Relaxed structures: I-42d ZnSnSb2(101) on I-42d CuGaS2(101)

2 cells of ZnSnSb2(101) on 3 of CuGaS2(101), with [010] along [11-1]; the film is strained by +3.1% and +2.1% in the plane and −1.8% along its normal. The learned potential PET-MAD placed the film on the substrate, for up to three pairs of terminations. DFT then relaxed up to 6 Å on each side of the interface, with the rest of the substrate held and the rest of the film rigid, and the same atoms of each slab alone.

The interface (30 Cu, 30 Ga, 60 S, 32 Sb, 16 Sn and 16 Zn atoms), relaxed in r2SCAN+rVV10:
184
Lattice="-2.6528 5.8653 0 -13.2638 -5.8653 0 0 0 60.48" pbc="T T F"
S -14.59 -0.834 7.608
S -9.284 -0.834 7.608
S -3.979 -0.834 7.608
S -11.998 -3.13 8.595
S -9.345 2.735 8.595
S -4.04 2.735 8.595
Ga -13.644 0.771 8.733
Ga -8.339 0.771 8.733
Ga -3.034 0.771 8.733
Ga -10.619 -1.472 9.287
Ga -5.313 -1.472 9.287
Ga -2.661 4.394 9.287
S -11.863 0.371 10.016
S -6.557 0.371 10.016
S -1.252 0.371 10.016
Cu -13.165 -3.69 10.476
Cu -10.512 2.175 10.476
Cu -5.207 2.175 10.476
S -14.603 -1.992 11.118
S -9.297 -1.992 11.118
S -6.644 3.873 11.118
Cu -13.297 -0.219 11.699
Cu -7.991 -0.219 11.699
Cu -2.686 -0.22 11.699
S -11.937 -4.296 12.311
S -9.284 1.569 12.311
S -3.979 1.569 12.311
Ga -10.611 -2.533 12.9
Ga -7.958 3.332 12.9
Ga -2.653 3.332 12.9
S -11.94 -0.767 13.491
S -6.634 -0.767 13.491
S -3.982 5.098 13.491
Ga -13.264 -4.866 14.083
Ga -10.611 0.999 14.083
Ga -5.306 0.999 14.083
S -9.285 -3.099 14.677
S -6.632 2.767 14.677
S -1.326 2.767 14.677
Cu -13.264 -1.333 15.266
Cu -7.958 -1.333 15.266
Cu -5.306 4.532 15.266
S -14.588 0.433 15.857
S -9.282 0.433 15.857
S -3.977 0.433 15.857
Cu -10.611 -3.666 16.449
Cu -7.958 2.199 16.449
Cu -2.653 2.199 16.449
S -11.937 -1.901 17.038
S -6.632 -1.901 17.038
S -3.979 3.964 17.038
Ga -10.611 -0.134 17.632
Ga -5.306 -0.134 17.632
Ga -2.653 5.732 17.632
S -11.94 1.633 18.223
S -6.634 1.633 18.223
S -1.329 1.633 18.223
Ga -13.264 -2.466 18.815
Ga -7.958 -2.466 18.815
Ga -5.306 3.399 18.815
S -14.59 -0.699 19.408
S -9.285 -0.699 19.408
S -3.979 -0.699 19.408
Cu -13.264 1.066 19.998
Cu -7.958 1.066 19.998
Cu -2.653 1.066 19.998
S -11.935 -3.033 20.589
S -9.282 2.832 20.589
S -3.977 2.832 20.589
Cu -10.611 -1.267 21.181
Cu -5.306 -1.267 21.181
Cu -2.653 4.599 21.181
S -11.937 0.499 21.77
S -6.632 0.499 21.77
S -1.326 0.499 21.77
Ga -13.264 -3.599 22.364
Ga -10.611 2.266 22.364
Ga -5.306 2.266 22.364
S -14.593 -1.833 22.955
S -9.287 -1.833 22.955
S -6.634 4.032 22.955
Ga -13.264 -0.067 23.547
Ga -7.958 -0.067 23.547
Ga -2.653 -0.067 23.547
S -11.937 -4.165 24.14
S -9.285 1.701 24.14
S -3.979 1.701 24.14
Cu -10.611 -2.4 24.73
Cu -7.958 3.466 24.73
Cu -2.653 3.466 24.73
S -6.676 -0.657 25.318
S -11.919 -0.614 25.335
S -3.944 5.232 25.302
Cu -13.215 -4.751 25.941
Cu -5.344 1.099 25.856
Cu -10.604 1.159 25.968
S -14.506 -2.94 26.45
S -6.645 2.857 26.454
S -9.341 -2.957 26.55
Ga -13.215 -1.167 27.143
Ga -8.04 -1.166 27.094
Ga -5.251 4.567 27.058
S -3.911 0.522 27.514
S -14.562 0.584 27.739
S -9.385 0.549 27.827
Ga -2.546 2.223 28.173
Ga -8.006 2.344 28.238
Ga -10.614 -3.484 28.395
S -6.615 -1.688 28.784
S -3.88 3.977 28.808
S -12.014 -1.731 29.045
Cu -5.382 0.207 29.162
Cu -15.765 -0.195 29.487
Cu -10.673 0.082 29.77
S -1.371 1.509 30
S -6.701 1.874 29.991
Cu -5.742 3.871 30.122
S -9.384 -4.006 30.214
Cu -13.926 -2.224 30.218
Cu -7.828 -2.48 30.516
Sb -3.403 0.252 31.128
Zn -10.928 -4.28 31.975
Sb -14.843 -0.692 32.017
Zn -5.744 1.218 32.097
Sb -6.912 -1.093 32.387
Sn -9.642 -0.121 32.44
Sn -1.585 -0.44 33.158
Sb -10.728 -2.484 33.768
Sb -5.557 3.023 33.923
Sn -13.487 -2.027 34.288
Sn -5.626 -2.223 34.581
Sb -9.639 1.226 35.084
Sb -1.589 1.479 35.233
Zn -9.46 -3.845 35.746
Zn -4.143 1.943 35.847
Sb -13.567 -0.132 36.422
Sb -5.593 -0.169 36.5
Zn -8.144 0.265 37.127
Zn -0.185 0.265 37.127
Sb -9.415 -2.025 37.676
Sb -4.109 3.84 37.676
Sn -12.121 -1.497 38.508
Sn -4.163 -1.497 38.508
Sb -13.396 -3.963 39.211
Sb -8.09 1.903 39.211
Sn -8.137 -3.256 39.893
Sn -2.832 2.609 39.893
Sb -12.202 0.259 40.737
Sb -4.243 0.259 40.737
Zn -12.111 -5.016 41.28
Zn -6.806 0.85 41.28
Sb -8.215 -1.322 41.967
Sb -2.91 4.543 41.967
Zn -10.782 -0.902 42.651
Zn -2.824 -0.902 42.651
Sb -12.054 -3.192 43.201
Sb -6.748 2.673 43.201
Sn -6.802 -2.664 44.032
Sn -1.496 3.201 44.032
Sb -10.729 0.736 44.735
Sb -2.771 0.736 44.735
Sn -10.776 -4.423 45.418
Sn -5.471 1.442 45.418
Sb -14.841 -0.908 46.261
Sb -6.882 -0.908 46.261
Zn -9.445 -0.317 46.804
Zn -1.486 -0.317 46.804
Sb -10.854 -2.489 47.492
Sb -5.548 3.376 47.492
Zn -13.434 -2.122 48.172
Zn -5.447 -2.041 48.187
Sb -9.336 1.499 48.651
Sb -1.348 1.452 48.76
Sn -9.358 -3.827 49.533
Sn -4.021 2.114 49.549
Sb -13.516 -0.337 50.179
Sb -5.318 -0.335 50.215
Sn -8.011 0.382 50.922
Zn -11.413 -1.316 51.3
Sn -0.267 0.512 51.292
Zn -6.638 3.828 51.791
Sb -9.026 -2.172 51.861
Sb -4.018 3.721 51.851
Sb -8.473 2.315 52.867

The strained slab of I-42d ZnSnSb2(101) alone (32 Sb, 16 Sn and 16 Zn atoms), relaxed in r2SCAN+rVV10:
64
Lattice="-2.6528 5.8653 0 -13.2638 -5.8653 0 0 0 35.84" pbc="T T F"
Sb -2.781 1.412 7.051
Sb -6.832 -0.969 8.011
Sb -15.042 -1.354 8.072
Zn -5.146 1.058 8.111
Zn -11.409 -4.817 8.48
Sn -9.598 -0.063 8.502
Sn -1.663 -0.302 9.005
Sb -10.753 -2.629 9.691
Sb -5.628 3.115 9.707
Sn -5.689 -2.102 10.316
Sn -13.526 -2.157 10.378
Sb -9.589 1.314 11.102
Sb -1.672 1.41 11.274
Zn -9.437 -3.863 11.698
Zn -4.249 2.032 11.707
Sb -5.599 -0.165 12.4
Sb -13.552 -0.14 12.392
Zn -8.137 0.277 13.073
Zn -0.179 0.276 13.073
Sb -9.409 -2.014 13.622
Sb -4.103 3.852 13.622
Sn -12.115 -1.486 14.454
Sn -4.157 -1.486 14.454
Sb -13.389 -3.951 15.157
Sb -8.084 1.914 15.157
Sn -8.131 -3.245 15.839
Sn -2.825 2.62 15.839
Sb -12.195 0.27 16.683
Sb -4.237 0.27 16.683
Zn -12.105 -5.004 17.226
Zn -6.799 0.861 17.226
Sb -8.209 -1.311 17.913
Sb -2.903 4.554 17.913
Zn -10.776 -0.89 18.597
Zn -2.818 -0.89 18.597
Sb -12.047 -3.181 19.147
Sb -6.742 2.685 19.147
Sn -6.795 -2.653 19.978
Sn -1.49 3.213 19.978
Sb -10.723 0.747 20.681
Sb -2.764 0.747 20.681
Sn -10.77 -4.412 21.364
Sn -5.464 1.453 21.364
Sb -14.834 -0.896 22.207
Sb -6.876 -0.896 22.207
Zn -9.438 -0.306 22.75
Zn -1.48 -0.306 22.75
Sb -10.848 -2.478 23.438
Sb -5.542 3.387 23.438
Zn -13.427 -2.111 24.118
Zn -5.441 -2.03 24.133
Sb -9.33 1.51 24.597
Sb -1.342 1.463 24.706
Sn -9.352 -3.816 25.479
Sn -4.015 2.126 25.495
Sb -13.509 -0.326 26.125
Sb -5.312 -0.324 26.161
Sn -8.005 0.394 26.868
Zn -11.407 -1.305 27.246
Sn -0.26 0.523 27.239
Zn -6.631 3.84 27.737
Sb -9.02 -2.161 27.807
Sb -4.011 3.733 27.797
Sb -8.466 2.326 28.813

The interface (30 Cu, 30 Ga, 60 S, 32 Sb, 16 Sn and 16 Zn atoms), relaxed in r2SCAN+rVV10:
184
Lattice="-2.6528 5.8653 0 -13.2638 -5.8653 0 0 0 60.48" pbc="T T F"
S -12.258 1.563 7.596
S -6.952 1.563 7.596
S -1.647 1.563 7.596
Cu -13.337 -5.598 8.15
Cu -10.684 0.267 8.15
Cu -5.378 0.267 8.15
Cu -13.569 -3.011 8.802
Cu -8.263 -3.011 8.802
Cu -5.611 2.854 8.802
S -14.495 -0.915 9.102
S -9.19 -0.915 9.102
S -3.884 -0.915 9.102
Ga -13.179 0.956 9.553
Ga -7.873 0.956 9.553
Ga -2.568 0.956 9.553
S -11.903 -3.18 10.258
S -9.251 2.685 10.258
S -3.945 2.685 10.258
Ga -10.619 -1.379 10.848
Ga -5.313 -1.379 10.848
Ga -2.66 4.486 10.848
S -11.946 0.38 11.432
S -6.64 0.38 11.432
S -1.335 0.38 11.432
Cu -13.263 -3.727 12.01
Cu -10.61 2.138 12.01
Cu -5.305 2.138 12.01
S -14.588 -1.967 12.609
S -9.282 -1.967 12.609
S -6.629 3.899 12.609
Cu -13.264 -0.2 13.2
Cu -7.958 -0.2 13.2
Cu -2.653 -0.2 13.2
S -11.937 -4.301 13.79
S -9.285 1.565 13.79
S -3.979 1.565 13.79
Ga -10.611 -2.533 14.383
Ga -7.958 3.332 14.383
Ga -2.653 3.332 14.383
S -11.94 -0.767 14.975
S -6.634 -0.767 14.975
S -3.982 5.098 14.975
Ga -13.264 -4.866 15.566
Ga -10.611 0.999 15.566
Ga -5.306 0.999 15.566
S -9.285 -3.099 16.16
S -6.632 2.767 16.16
S -1.326 2.767 16.16
Cu -13.264 -1.333 16.749
Cu -7.958 -1.333 16.749
Cu -5.306 4.532 16.749
S -14.588 0.433 17.341
S -9.282 0.433 17.341
S -3.977 0.433 17.341
Cu -10.611 -3.666 17.932
Cu -7.958 2.199 17.932
Cu -2.653 2.199 17.932
S -11.937 -1.901 18.522
S -6.632 -1.901 18.522
S -3.979 3.964 18.522
Ga -10.611 -0.134 19.115
Ga -5.306 -0.134 19.115
Ga -2.653 5.732 19.115
S -11.94 1.633 19.707
S -6.634 1.633 19.707
S -1.329 1.633 19.707
Ga -13.264 -2.466 20.298
Ga -7.958 -2.466 20.298
Ga -5.306 3.399 20.298
S -14.59 -0.699 20.892
S -9.285 -0.699 20.892
S -3.979 -0.699 20.892
Cu -13.264 1.066 21.481
Cu -7.958 1.066 21.481
Cu -2.653 1.066 21.481
S -11.935 -3.033 22.073
S -9.282 2.832 22.073
S -3.977 2.832 22.073
Cu -10.611 -1.267 22.664
Cu -5.306 -1.267 22.664
Cu -2.653 4.599 22.664
S -11.937 0.499 23.254
S -6.632 0.499 23.254
S -1.326 0.499 23.254
Ga -13.264 -3.599 23.847
Ga -10.611 2.266 23.847
Ga -5.306 2.266 23.847
S -14.593 -1.833 24.439
S -9.287 -1.833 24.439
S -6.634 4.032 24.439
Ga -13.251 -0.069 25.03
Ga -7.958 -0.065 25.036
Ga -2.652 -0.068 25.032
S -11.915 -4.158 25.614
S -3.988 1.688 25.611
S -9.298 1.69 25.652
Cu -7.935 3.437 26.223
Cu -2.712 3.481 26.162
Cu -10.567 -2.417 26.266
S -6.63 -0.672 26.787
S -11.889 -0.606 26.792
S -3.985 5.243 26.796
Cu -13.279 -4.712 27.358
Cu -5.262 1.059 27.399
Cu -10.55 1.135 27.529
S -14.591 -2.923 27.869
S -6.541 2.877 27.937
S -9.331 -3.011 28.113
Ga -13.328 -1.127 28.477
Ga -7.959 -1.229 28.566
Ga -5.266 4.67 28.627
S -12.028 -5.287 29.154
S -3.973 0.546 29.18
S -9.179 0.536 29.276
Ga -2.58 2.31 29.68
Ga -7.727 2.229 29.758
Ga -10.766 -3.5 29.89
S -6.48 -1.868 30.189
S -12.041 -1.594 30.288
S -3.939 4.065 30.379
Sb -1.037 1.052 31.5
Zn -13.715 -0.906 31.833
Sb -6.189 1.547 32.059
Zn -6.837 -0.945 32.244
Sb -10.269 -4.357 32.355
Sn -10.151 0.676 32.765
Sn -3.395 0.932 32.939
Sb -14.742 -2.55 33.576
Sb -7.104 -2.654 34.097
Sn -12.001 -3.152 34.386
Sn -7.028 2.792 34.486
Sb -2.889 -0.768 35.202
Sb -10.813 -0.722 35.231
Zn -2.939 4.454 35.733
Zn -8.373 -1.312 35.971
Sb -12.138 -5.12 36.434
Sb -6.829 0.775 36.485
Zn -12.266 0.318 37.156
Zn -4.308 0.318 37.156
Sb -8.342 -3.257 37.705
Sb -3.036 2.608 37.705
Sn -13.594 -3.785 38.537
Sn -8.288 2.08 38.537
Sb -12.319 -1.319 39.24
Sb -4.361 -1.319 39.24
Sn -9.619 -2.025 39.923
Sn -4.314 3.84 39.923
Sb -8.208 0.324 40.766
Sb -0.249 0.324 40.766
Zn -13.604 -0.266 41.309
Zn -5.645 -0.266 41.309
Sb -9.542 -3.96 41.996
Sb -4.236 1.906 41.996
Zn -9.627 1.485 42.68
Zn -1.669 1.485 42.68
Sb -13.661 -2.09 43.23
Sb -5.703 -2.09 43.23
Sn -10.955 -2.618 44.061
Sn -5.649 3.247 44.061
Sb -9.68 -0.152 44.764
Sb -1.722 -0.152 44.764
Sn -14.939 -0.858 45.447
Sn -6.981 -0.858 45.447
Sb -10.874 -4.374 46.29
Sb -5.569 1.491 46.29
Zn -10.965 0.901 46.834
Zn -3.007 0.901 46.834
Sb -6.903 -2.793 47.521
Sb -1.597 3.073 47.521
Zn -12.31 -3.241 48.216
Zn -6.976 2.705 48.201
Sb -11.073 -0.915 48.68
Sb -3.145 -0.868 48.79
Sn -8.399 -1.455 49.562
Sn -3.124 4.335 49.578
Sb -12.439 -4.946 50.244
Sb -6.894 0.921 50.208
Sn -12.398 0.201 50.951
Sn -4.226 0.072 51.322
Zn -8.996 1.9 51.329
Zn -13.772 -3.245 51.82
Sb -8.73 -3.11 51.89
Sb -3.128 2.727 51.88
Sb -11.937 -1.731 52.896

The interface (30 Cu, 30 Ga, 60 S, 32 Sb, 16 Sn and 16 Zn atoms), relaxed in r2SCAN+rVV10:
184
Lattice="-2.6528 5.8653 0 -13.2638 -5.8653 0 0 0 60.48" pbc="T T F"
S -14.59 -0.834 7.432
S -9.284 -0.834 7.432
S -3.979 -0.834 7.432
S -11.998 -3.13 8.419
S -9.345 2.735 8.419
S -4.04 2.735 8.419
Ga -13.644 0.771 8.557
Ga -8.339 0.771 8.557
Ga -3.034 0.771 8.557
Ga -10.619 -1.472 9.111
Ga -5.313 -1.472 9.111
Ga -2.661 4.394 9.111
S -11.863 0.371 9.84
S -6.557 0.371 9.84
S -1.252 0.371 9.84
Cu -13.165 -3.69 10.3
Cu -10.512 2.175 10.3
Cu -5.207 2.175 10.3
S -14.603 -1.992 10.942
S -9.297 -1.992 10.942
S -6.644 3.873 10.942
Cu -13.297 -0.219 11.523
Cu -7.991 -0.219 11.523
Cu -2.686 -0.22 11.523
S -11.937 -4.296 12.135
S -9.284 1.569 12.135
S -3.979 1.569 12.135
Ga -10.611 -2.533 12.724
Ga -7.958 3.332 12.724
Ga -2.653 3.332 12.724
S -11.94 -0.767 13.315
S -6.634 -0.767 13.315
S -3.982 5.098 13.315
Ga -13.264 -4.866 13.907
Ga -10.611 0.999 13.907
Ga -5.306 0.999 13.907
S -9.285 -3.099 14.501
S -6.632 2.767 14.501
S -1.326 2.767 14.501
Cu -13.264 -1.333 15.09
Cu -7.958 -1.333 15.09
Cu -5.306 4.532 15.09
S -14.588 0.433 15.681
S -9.282 0.433 15.681
S -3.977 0.433 15.681
Cu -10.611 -3.666 16.273
Cu -7.958 2.199 16.273
Cu -2.653 2.199 16.273
S -11.937 -1.901 16.862
S -6.632 -1.901 16.862
S -3.979 3.964 16.862
Ga -10.611 -0.134 17.456
Ga -5.306 -0.134 17.456
Ga -2.653 5.732 17.456
S -11.94 1.633 18.047
S -6.634 1.633 18.047
S -1.329 1.633 18.047
Ga -13.264 -2.466 18.639
Ga -7.958 -2.466 18.639
Ga -5.306 3.399 18.639
S -14.59 -0.699 19.232
S -9.285 -0.699 19.232
S -3.979 -0.699 19.232
Cu -13.264 1.066 19.822
Cu -7.958 1.066 19.822
Cu -2.653 1.066 19.822
S -11.935 -3.033 20.413
S -9.282 2.832 20.413
S -3.977 2.832 20.413
Cu -10.611 -1.267 21.005
Cu -5.306 -1.267 21.005
Cu -2.653 4.599 21.005
S -11.937 0.499 21.594
S -6.632 0.499 21.594
S -1.326 0.499 21.594
Ga -13.264 -3.599 22.188
Ga -10.611 2.266 22.188
Ga -5.306 2.266 22.188
S -14.593 -1.833 22.779
S -9.287 -1.833 22.779
S -6.634 4.032 22.779
Ga -13.264 -0.067 23.371
Ga -7.958 -0.067 23.371
Ga -2.653 -0.067 23.371
S -11.937 -4.165 23.964
S -9.285 1.701 23.964
S -3.979 1.701 23.964
Cu -10.611 -2.4 24.554
Cu -7.958 3.466 24.554
Cu -2.653 3.466 24.554
S -11.9 -0.623 25.123
S -3.978 5.236 25.142
S -6.637 -0.646 25.171
Cu -13.275 -4.719 25.725
Cu -5.317 1.126 25.728
Cu -10.565 1.125 25.779
S -9.245 -2.948 26.306
S -6.665 2.87 26.333
S -1.327 2.916 26.283
Ga -13.239 -1.202 26.873
Ga -5.348 4.639 26.871
Ga -7.917 -1.228 27
S -11.836 -5.232 27.412
S -3.982 0.562 27.497
S -9.259 0.539 27.564
Ga -10.491 -3.492 28.136
Ga -2.656 2.338 28.059
Ga -7.868 2.273 28.212
S -4.001 4.115 28.639
S -11.982 -1.768 28.706
S -6.559 -1.798 28.81
Cu -13.27 -5.831 29.018
Cu -5.551 0.214 29.013
Cu -10.844 0.098 29.096
S -1.303 1.875 29.76
S -9.168 -3.964 29.934
Cu -13.965 -1.808 29.963
S -6.866 1.604 30.11
Cu -5.416 3.232 30.102
Cu -7.361 -2.816 30.718
Zn -11.03 -3.579 31.336
Sb -14.937 0.06 31.395
Zn -1.5 0.91 31.905
Sb -10.646 -1.14 32.12
Sb -2.915 -1.218 32.181
Sn -5.627 -0.602 32.732
Sb -9.412 2.683 33.235
Sn -13.208 -0.936 33.284
Sb -1.444 2.598 33.868
Sn -9.323 -2.461 34.26
Sn -4.16 3.361 34.31
Sb -5.549 1.015 35.104
Sb -10.768 -4.761 35.237
Zn -8.091 1.686 35.535
Zn -13.325 -4.347 35.802
Sb -9.441 -0.522 36.341
Sb -1.519 -0.581 36.391
Zn -12.002 -0.118 37.034
Zn -4.044 -0.118 37.034
Sb -13.274 -2.408 37.584
Sb -7.968 3.457 37.584
Sn -8.021 -1.88 38.416
Sn -2.716 3.985 38.416
Sb -11.949 1.52 39.118
Sb -3.991 1.52 39.118
Sn -11.996 -3.64 39.801
Sn -6.69 2.226 39.801
Sb -8.102 -0.124 40.644
Sb -2.796 5.741 40.644
Zn -10.664 0.467 41.188
Zn -2.706 0.467 41.188
Sb -12.074 -1.705 41.875
Sb -4.115 -1.705 41.875
Zn -14.641 -1.285 42.559
Zn -6.683 -1.285 42.559
Sb -10.607 2.29 43.108
Sb -2.648 2.29 43.108
Sn -10.66 -3.047 43.94
Sn -5.355 2.818 43.94
Sb -14.588 0.353 44.643
Sb -6.629 0.353 44.643
Sn -9.329 1.059 45.325
Sn -1.371 1.059 45.325
Sb -10.741 -1.291 46.169
Sb -5.435 4.574 46.169
Zn -13.303 -0.7 46.712
Zn -5.345 -0.7 46.712
Sb -6.754 -2.872 47.4
Sb -1.449 2.993 47.4
Zn -4.01 3.391 48.052
Zn -9.262 -2.299 48.161
Sb -10.565 -4.632 48.545
Sb -5.278 1.125 48.593
Sn -13.255 -4.216 49.453
Sn -7.984 1.639 49.469
Sb -3.901 5.057 50.094
Sn -11.892 -0.457 50.309
Sb -9.137 -0.823 50.402
Sn -3.943 -0.1 50.798
Sb -13.125 -2.531 51.74
Sb -5.45 -2.38 51.653
Zn -2.502 3.5 51.69
Zn -5.846 2.55 52.392
Sb -3.625 1.556 53.065

The strained slab of I-42d ZnSnSb2(101) alone (32 Sb, 16 Sn and 16 Zn atoms), relaxed in r2SCAN+rVV10:
64
Lattice="-2.6528 5.8653 0 -13.2638 -5.8653 0 0 0 35.84" pbc="T T F"
Sb -14.853 0.107 6.701
Zn -11.472 -3.442 7.364
Sb -10.691 -1.136 8.118
Zn -1.106 0.589 8.113
Sb -5.415 4.4 8.06
Sn -13.399 -0.726 8.978
Sb -9.421 2.602 9.389
Sn -5.127 -1.022 9.522
Sb -1.372 2.664 9.69
Sn -9.392 -2.462 10.306
Sn -4.047 3.37 10.33
Sb -13.44 1.053 11.202
Sb -5.567 1.125 11.241
Zn -8.188 1.713 11.633
Zn -13.335 -4.241 11.743
Sb -9.445 -0.531 12.389
Sb -1.479 -0.544 12.396
Zn -11.988 -0.099 13.073
Zn -4.029 -0.099 13.073
Sb -13.259 -2.39 13.623
Sb -7.954 3.476 13.623
Sn -8.007 -1.861 14.454
Sn -2.702 4.004 14.454
Sb -11.934 1.538 15.157
Sb -3.976 1.538 15.157
Sn -11.982 -3.621 15.84
Sn -6.676 2.244 15.84
Sb -8.088 -0.105 16.683
Sb -2.782 5.76 16.683
Zn -10.65 0.485 17.226
Zn -2.692 0.485 17.226
Sb -12.059 -1.687 17.914
Sb -4.101 -1.687 17.914
Zn -14.627 -1.266 18.597
Zn -6.668 -1.266 18.597
Sb -10.592 2.309 19.147
Sb -2.634 2.309 19.147
Sn -10.646 -3.028 19.979
Sn -5.34 2.837 19.979
Sb -14.573 0.371 20.681
Sb -6.615 0.371 20.681
Sn -9.315 1.077 21.364
Sn -1.357 1.077 21.364
Sb -10.726 -1.272 22.207
Sb -5.421 4.593 22.207
Zn -13.289 -0.682 22.751
Zn -5.331 -0.682 22.751
Sb -6.74 -2.854 23.438
Sb -1.434 3.012 23.438
Zn -3.996 3.41 24.091
Zn -9.248 -2.281 24.2
Sb -10.551 -4.614 24.584
Sb -5.264 1.143 24.632
Sn -13.241 -4.197 25.492
Sn -7.97 1.658 25.508
Sb -3.886 5.075 26.132
Sn -11.878 -0.438 26.348
Sb -9.123 -0.805 26.44
Sn -3.929 -0.081 26.837
Sb -5.435 -2.361 27.692
Zn -2.488 3.518 27.728
Sb -13.11 -2.512 27.778
Zn -5.832 2.568 28.43
Sb -3.611 1.575 29.103
